Relaxed structures from a DFT study of the In vacancy at the perfect screw dislocation in InP (F-43m)

They can include metastable forms and reference structures, such as a clean host or a free molecule. Learned potentials proposed many of the starting structures, and made any amorphous part.

The defect in the dipole's cell (In287P288, charge +2, net moment 1 μB), relaxed in r2SCAN:
575
Lattice="22.1075 -20.4519 2.0873 21.4886 20.4519 -2.0897 0 0 16.707" pbc="T T T"
In 31.326 10.673 -1.049
P 14.396 9.717 -0.783
P 28.914 9.848 -0.797
In 14.39 7.159 -0.689
P 26.533 6.439 -0.567
P 21.651 9.809 -0.562
In 16.801 10.589 -0.629
In 24.06 10.683 -0.608
P 16.796 13.148 -0.604
In 26.462 14.11 -0.646
P 19.26 6.379 -0.525
In 21.663 7.255 -0.503
P 24.051 13.238 -0.546
In 19.202 14.022 -0.515
In 19.301 3.828 -0.353
P 19.172 16.577 -0.361
P 24.258 3.025 -0.255
In 26.693 3.9 -0.314
In 21.575 17.46 -0.339
In 17.114 0.411 -0.024
In 42.34 0.415 0.018
In 24.257 0.479 0.038
P 21.474 20.004 -0.041
P 14.783 -0.526 0.057
In 6.012 0.494 0.099
In 21.905 -2.967 0.31
P 26.755 -3.801 0.442
In 14.706 -3.066 0.416
P 5.907 3.032 0.41
In 37.402 3.76 0.388
In 29.167 -2.965 0.538
P 34.995 2.844 0.531
P 12.354 -4.035 0.734
In 8.32 3.837 0.68
In 12.291 -6.55 0.808
P 8.323 6.406 0.79
P 31.618 -7.235 0.88
In 32.572 7.295 0.901
P 10.744 9.766 1.033
P 32.564 9.838 0.999
In 10.742 7.197 1.143
P 9.84 -7.228 1.167
In 34.011 -6.38 1.237
P 30.182 6.425 1.228
P 33.943 -3.767 1.33
In 13.164 10.583 1.259
In 27.701 10.702 1.319
P 13.239 2.89 1.389
P 15.619 6.337 1.434
P 27.699 13.262 1.407
P 11.157 -0.609 1.523
In 30.654 3.899 1.526
In 18.026 7.204 1.544
In 25.284 7.295 1.503
P 18.018 9.762 1.474
P 25.285 9.847 1.469
In 20.425 10.634 1.526
In 15.572 14.004 1.464
P 4.942 -3.785 1.632
In 36.388 -3.02 1.627
In 7.341 -2.873 1.554
In 15.636 3.778 1.599
P 22.885 6.411 1.591
P 20.413 13.19 1.571
In 22.821 14.063 1.561
P 22.785 16.615 1.73
P 20.531 2.973 1.763
P 28.095 3.115 1.785
In 22.929 3.859 1.76
P 36.132 -0.478 1.98
In 13.467 0.383 2.013
P 18.225 -0.458 2.13
In 20.614 0.43 2.091
In 38.607 0.383 2.08
In 2.368 0.451 2.07
In 27.914 0.596 2.121
P 7.235 -0.354 2.163
P 25.536 -0.371 2.152
P 20.78 -17.489 2.387
In 23.188 -16.607 2.401
P 23.146 -3.812 2.421
In 18.294 -3.008 2.397
P 15.895 -3.882 2.529
In 25.55 -2.93 2.494
P 38.589 2.923 2.464
In 4.705 3.867 2.516
P 23.166 -14.052 2.556
In 18.325 -13.253 2.582
In 25.576 -13.19 2.644
In 20.736 -9.816 2.612
P 20.739 -7.254 2.565
In 23.145 -6.377 2.584
In 33.406 3.769 2.562
P 15.912 -14.131 2.675
P 18.327 -10.693 2.656
P 25.575 -10.627 2.678
P 27.982 -7.2 2.744
In 15.902 -6.435 2.661
In 11.04 -3.014 2.695
In 27.983 -9.766 2.828
P 30.389 -3.794 2.756
P 9.553 3.122 2.841
In 13.503 -9.831 2.864
P 13.497 -7.283 2.911
In 30.402 -6.387 2.931
P 33.78 6.333 2.904
In 9.483 0.586 3.088
In 31.333 10.679 3.131
P 35.272 -7.303 3.3
In 8.627 -6.323 3.305
P 11.983 6.34 3.282
In 28.922 7.26 3.315
In 11.99 3.768 3.401
P 14.379 9.76 3.39
P 28.922 9.821 3.375
P 8.663 -3.753 3.507
In 32.739 -3.078 3.52
In 14.392 7.193 3.487
In 16.793 10.606 3.544
In 26.457 14.098 3.522
P 19.247 6.359 3.65
P 26.509 6.447 3.587
P 21.645 9.797 3.613
In 24.051 10.671 3.567
P 16.782 13.168 3.564
P 24.047 13.226 3.63
P 37.653 -3.887 3.676
P 16.869 2.921 3.735
In 26.567 3.906 3.715
In 21.649 7.242 3.667
In 19.193 14.034 3.661
In 3.7 -2.952 3.765
In 40.061 -3.017 3.816
In 19.276 3.803 3.817
P 19.155 16.591 3.811
In 21.561 17.47 3.839
P 24.172 3.009 3.854
P 39.951 -0.468 4.079
P 3.527 -0.419 4.146
In 42.355 0.415 4.139
P 21.444 20.016 4.132
P 21.848 -0.437 4.183
In 16.91 0.385 4.153
In 35.032 0.448 4.192
In 5.902 0.452 4.238
In 24.221 0.464 4.164
P 14.471 -0.484 4.258
P 29.199 -0.398 4.275
P 31.039 0.747 4.295
P 24.408 -17.456 4.469
In 19.529 -16.655 4.492
P 19.51 -3.869 4.493
In 21.906 -2.987 4.481
In 37.266 3.78 4.543
In 21.943 -13.22 4.648
In 19.521 -6.425 4.649
P 26.761 -3.783 4.64
In 14.638 -3.03 4.59
P 5.936 3.013 4.588
P 34.761 2.965 4.624
P 19.53 -14.098 4.658
P 26.791 -14.029 4.738
P 21.944 -10.658 4.703
P 17.118 -7.299 4.733
P 24.357 -7.223 4.693
In 14.7 -13.279 4.797
In 17.116 -9.855 4.758
In 24.355 -9.789 4.753
In 26.766 -6.361 4.806
In 29.186 -2.997 4.821
In 29.202 -13.187 4.932
P 14.71 -10.726 4.906
P 29.201 -10.628 4.932
P 12.195 -3.771 4.884
P 32.674 -0.608 4.858
In 8.322 3.954 4.903
In 12.231 -6.363 4.978
P 8.312 6.488 4.981
In 32.581 7.205 5.035
P 31.626 -7.265 5.061
In 31.624 -9.833 5.169
P 10.748 9.779 5.214
P 32.535 9.766 5.173
In 10.752 7.213 5.319
P 9.832 -7.211 5.353
In 34.067 -6.551 5.393
P 30.143 6.362 5.391
P 34.113 -4.007 5.469
In 13.167 10.591 5.467
In 27.682 10.693 5.472
P 13.221 2.825 5.599
P 15.611 6.313 5.602
P 18.014 9.757 5.641
P 25.274 9.83 5.643
P 27.677 13.247 5.58
In 7.362 -2.922 5.705
In 18.017 7.195 5.717
In 25.272 7.276 5.683
In 20.422 10.633 5.699
P 20.414 13.193 5.74
In 15.573 14.001 5.651
In 22.823 14.071 5.732
P 4.949 -3.801 5.801
In 36.479 -3.041 5.778
In 15.621 3.747 5.783
P 22.873 6.404 5.764
P 20.518 2.965 5.929
P 27.584 2.955 5.893
In 22.915 3.854 5.919
P 22.795 16.626 5.896
In 9.461 0.546 6.041
In 29.864 3.923 5.979
P 36.449 -0.487 6.084
P 18.218 -0.478 6.223
In 20.601 0.419 6.222
In 38.82 0.413 6.209
P 7.117 -0.417 6.292
P 25.382 -0.442 6.292
In 27.755 0.426 6.297
In 2.356 0.45 6.275
In 13.362 0.343 6.443
P 20.769 -17.494 6.545
In 23.178 -16.615 6.566
P 23.1 -3.849 6.604
In 18.271 -3.024 6.553
P 38.581 2.94 6.573
P 23.163 -14.06 6.727
P 20.72 -7.273 6.748
P 15.875 -3.909 6.659
In 25.495 -2.982 6.686
In 4.701 3.865 6.664
In 18.309 -13.262 6.763
In 25.573 -13.193 6.819
P 18.313 -10.702 6.84
In 20.724 -9.832 6.792
In 15.886 -6.464 6.818
In 23.126 -6.407 6.766
P 15.889 -14.123 6.871
P 25.567 -10.635 6.852
P 27.975 -7.232 6.92
In 33.735 3.803 6.932
In 13.472 -9.867 6.997
In 27.981 -9.796 7
P 13.472 -7.31 7.005
P 30.42 -3.869 6.956
P 9.545 2.981 6.971
In 30.396 -6.435 7.116
In 11.042 -3.125 7.127
P 32.913 -0.661 7.105
P 33.752 6.356 7.11
In 31.323 10.646 7.306
P 35.266 -7.295 7.543
In 8.603 -6.348 7.494
In 32.842 -3.187 7.496
P 11.971 6.331 7.456
In 28.885 7.293 7.516
P 28.898 9.836 7.532
P 11.156 -0.611 7.614
In 11.945 3.765 7.554
P 14.395 9.718 7.561
P 8.611 -3.792 7.72
P 31.38 2.948 7.677
In 14.393 7.158 7.662
In 16.801 10.592 7.721
In 24.053 10.681 7.741
P 16.793 13.153 7.739
In 26.456 14.111 7.698
P 19.254 6.375 7.826
P 26.49 6.414 7.764
In 21.656 7.249 7.848
P 21.646 9.805 7.789
P 24.045 13.238 7.807
In 19.2 14.027 7.836
P 37.654 -3.889 7.88
In 3.712 -2.937 7.931
P 16.898 2.932 7.916
In 40.059 -3.015 8.005
In 19.291 3.823 7.992
In 26.438 3.87 8.015
P 19.172 16.584 7.985
In 21.575 17.465 8.011
In 35.158 0.361 8.134
P 24.067 2.983 8.06
P 39.956 -0.467 8.3
P 3.608 -0.399 8.321
In 17.111 0.404 8.323
In 42.352 0.42 8.337
P 21.471 20.012 8.296
P 14.78 -0.534 8.407
P 28.906 -0.459 8.4
P 21.775 -0.447 8.363
In 24.161 0.439 8.354
In 6.012 0.493 8.451
P 24.401 -17.453 8.638
In 19.522 -16.639 8.641
In 31.232 0.512 8.638
P 19.47 -3.872 8.667
In 21.867 -2.995 8.658
In 37.406 3.761 8.745
P 19.536 -14.09 8.831
In 21.948 -13.223 8.821
In 19.498 -6.428 8.825
P 26.734 -3.833 8.81
In 14.7 -3.075 8.767
P 5.909 3.031 8.761
P 26.793 -14.029 8.913
P 21.942 -10.667 8.878
In 17.097 -9.852 8.936
In 24.352 -9.803 8.932
P 17.09 -7.293 8.913
P 24.345 -7.245 8.87
In 29.141 -2.977 8.941
P 34.994 2.848 8.895
In 14.686 -13.251 8.99
In 26.753 -6.391 8.981
In 8.321 3.834 9.034
In 29.197 -13.168 9.143
P 14.676 -10.692 9.086
P 29.204 -10.611 9.122
P 12.348 -4.046 9.087
P 8.323 6.402 9.144
In 12.283 -6.563 9.16
In 32.55 7.251 9.25
P 31.631 -7.254 9.252
In 31.634 -9.825 9.359
P 10.747 9.755 9.393
P 32.547 9.804 9.363
P 9.834 -7.251 9.521
In 10.743 7.188 9.5
In 34.035 -6.423 9.6
P 30.113 6.5 9.588
In 13.172 10.56 9.617
P 34.019 -3.83 9.696
P 13.246 2.888 9.746
In 30.113 3.976 9.734
In 27.687 10.71 9.656
P 27.694 13.268 9.748
P 15.622 6.336 9.789
P 18.017 9.762 9.827
P 25.278 9.841 9.816
In 15.58 13.989 9.821
In 7.337 -2.876 9.907
P 11.159 -0.611 9.878
P 22.876 6.405 9.946
In 18.031 7.201 9.902
In 25.276 7.288 9.86
In 20.426 10.633 9.882
P 20.408 13.192 9.925
In 22.817 14.065 9.916
P 4.937 -3.784 9.983
In 36.449 -3.043 9.972
P 27.742 3.014 10.049
In 15.646 3.776 9.959
P 20.489 2.961 10.125
In 22.873 3.854 10.137
P 22.776 16.619 10.086
P 36.29 -0.494 10.277
In 13.472 0.379 10.368
In 20.593 0.418 10.449
In 38.723 0.392 10.397
In 2.368 0.453 10.417
In 27.711 0.458 10.448
P 18.207 -0.47 10.485
P 7.23 -0.356 10.518
P 25.349 -0.429 10.482
P 20.768 -17.485 10.701
In 23.181 -16.606 10.737
P 23.093 -3.847 10.769
In 18.279 -3.019 10.752
In 25.487 -2.972 10.842
P 38.656 2.929 10.788
P 23.165 -14.053 10.904
In 18.322 -13.257 10.939
P 20.717 -7.272 10.917
In 23.122 -6.404 10.936
P 15.882 -3.893 10.883
In 4.702 3.868 10.863
P 15.908 -14.132 11.034
In 25.575 -13.191 10.995
P 18.316 -10.699 11.009
P 25.576 -10.629 11.03
In 20.726 -9.83 10.964
In 15.89 -6.446 11.015
In 11.04 -3.016 11.047
P 27.993 -7.203 11.098
P 30.454 -3.785 11.108
In 33.805 3.807 11.095
In 13.485 -9.847 11.222
In 27.985 -9.766 11.181
P 9.553 3.118 11.195
P 13.485 -7.296 11.265
In 30.412 -6.368 11.29
P 33.787 6.362 11.271
In 9.481 0.581 11.441
In 31.295 0.607 11.524
In 31.334 10.69 11.49
P 11.985 6.336 11.639
P 35.286 -7.333 11.666
In 8.627 -6.326 11.655
P 31.388 3.139 11.744
In 28.888 7.342 11.707
P 28.906 9.885 11.726
In 11.991 3.764 11.756
In 14.394 7.187 11.845
P 14.381 9.752 11.754
P 8.663 -3.755 11.858
In 32.848 -3.08 11.852
P 26.5 6.448 11.942
In 16.795 10.602 11.902
In 24.058 10.667 11.925
P 16.781 13.164 11.929
In 26.458 14.096 11.875
P 37.677 -3.903 12.04
P 19.255 6.357 12.011
In 21.66 7.236 12.035
P 21.649 9.793 11.969
P 24.048 13.224 11.982
In 19.191 14.034 12.02
In 3.693 -2.951 12.119
P 16.879 2.923 12.104
In 26.504 3.901 12.113
In 40.077 -3.018 12.176
P 24.123 3.004 12.23
In 19.289 3.802 12.203
P 19.15 16.591 12.182
In 21.556 17.473 12.202
P 39.991 -0.468 12.438
P 3.516 -0.417 12.502
P 29.079 -0.345 12.529
In 16.919 0.386 12.519
In 35.329 0.391 12.502
In 42.387 0.421 12.495
In 24.177 0.462 12.542
P 21.437 20.019 12.508
P 14.478 -0.481 12.616
P 21.813 -0.446 12.552
In 5.893 0.453 12.592
P 24.404 -17.453 12.809
In 19.577 -16.643 12.828
P 19.497 -3.873 12.849
In 21.891 -2.994 12.838
In 14.642 -3.027 12.947
P 33.034 -0.654 12.932
P 5.929 3.015 12.94
In 37.475 3.801 12.932
P 19.546 -14.088 13.009
In 21.955 -13.213 13.001
P 24.353 -7.226 13.042
In 19.516 -6.426 13.003
P 26.743 -3.795 12.967
P 26.79 -14.029 13.09
P 21.948 -10.654 13.055
In 17.119 -9.85 13.113
In 24.358 -9.789 13.105
P 17.114 -7.296 13.088
In 26.76 -6.362 13.149
In 29.136 -2.894 13.056
P 35.081 2.897 13.068
In 14.72 -13.265 13.159
P 12.199 -3.766 13.238
In 29.2 -13.189 13.285
P 14.713 -10.716 13.264
P 29.199 -10.63 13.286
In 12.233 -6.357 13.332
In 8.317 3.953 13.254
P 8.309 6.486 13.334
P 31.628 -7.272 13.415
In 32.57 7.245 13.415
In 31.621 -9.836 13.523
P 32.555 9.803 13.53
P 10.746 9.777 13.568
P 9.834 -7.201 13.705
In 10.749 7.211 13.672
In 34.077 -6.596 13.762
P 34.141 -4.071 13.831
In 30.088 3.978 13.807
P 30.13 6.505 13.755
In 13.166 10.581 13.833
In 27.686 10.706 13.854
P 27.68 13.259 13.94
P 13.221 2.827 13.956
P 15.613 6.314 13.961
P 18.017 9.757 13.999
P 25.282 9.831 14.004
In 15.57 13.99 14.021
In 7.361 -2.92 14.056
In 15.621 3.748 14.144
P 22.894 6.404 14.134
In 18.021 7.196 14.075
In 25.295 7.275 14.052
In 20.426 10.633 14.054
P 20.418 13.191 14.095
In 22.828 14.069 14.087
P 4.948 -3.802 14.153
In 36.493 -3.09 14.15
P 27.742 3.057 14.211
P 20.561 2.975 14.316
In 22.973 3.855 14.341
P 22.797 16.624 14.252
In 9.457 0.546 14.394
P 36.565 -0.541 14.494
In 27.754 0.518 14.533
P 18.235 -0.467 14.593
P 7.112 -0.415 14.644
In 20.622 0.429 14.61
In 38.903 0.405 14.597
In 2.351 0.451 14.639
P 25.407 -0.411 14.652
In 13.364 0.346 14.799
P 20.794 -17.487 14.895
In 23.197 -16.608 14.918
In 18.283 -3.013 14.916
P 15.886 -3.896 15.017
P 23.117 -3.829 14.955
In 25.515 -2.957 15.015
P 38.685 2.932 14.98
In 4.7 3.867 15.02
P 23.173 -14.053 15.081
In 18.342 -13.236 15.118
In 20.74 -9.814 15.145
P 20.732 -7.256 15.101
In 23.137 -6.388 15.115
P 15.933 -14.102 15.224
In 25.58 -13.186 15.174
P 18.332 -10.68 15.194
P 25.572 -10.627 15.206
In 15.897 -6.449 15.176
P 30.392 -3.827 15.227
P 33.007 -0.668 15.162
In 33.844 3.793 15.218
P 27.975 -7.221 15.265
P 9.539 2.981 15.323
In 13.488 -9.842 15.356
In 27.984 -9.785 15.352
P 13.483 -7.289 15.361
In 30.389 -6.398 15.444
In 11.045 -3.12 15.48
P 33.776 6.358 15.455
In 8.605 -6.337 15.847
In 32.811 -3.179 15.778
P 31.399 3.136 15.8
P 11.968 6.333 15.809
P 35.265 -7.309 15.921
In 31.031 0.689 15.879
In 11.938 3.766 15.907
In 28.93 7.298 15.902
P 11.156 -0.606 15.967
P 8.613 -3.783 16.071
P 37.64 -3.903 16.274
In 3.715 -2.94 16.287
P 16.906 2.938 16.274
In 40.043 -3.02 16.379
In 35.185 0.392 16.441
P 39.944 -0.477 16.724
P 3.608 -0.401 16.68
P 21.854 -0.414 16.738
P 28.973 -0.411 16.727
P 24.4 -17.452 17
In 19.594 -16.628 17.018
P 19.503 -3.849 17.025
P 19.558 -14.078 17.187
In 21.965 -13.208 17.177
P 21.955 -10.651 17.233
P 24.358 -7.224 17.222
In 19.517 -6.408 17.181
P 26.794 -14.026 17.269
In 14.7 -13.24 17.336
In 17.113 -9.836 17.291
In 24.363 -9.786 17.285
P 17.109 -7.277 17.268
In 26.765 -6.368 17.325
P 14.695 -10.678 17.437
In 29.198 -13.163 17.496
P 29.204 -10.605 17.475
In 31.631 -9.812 17.704
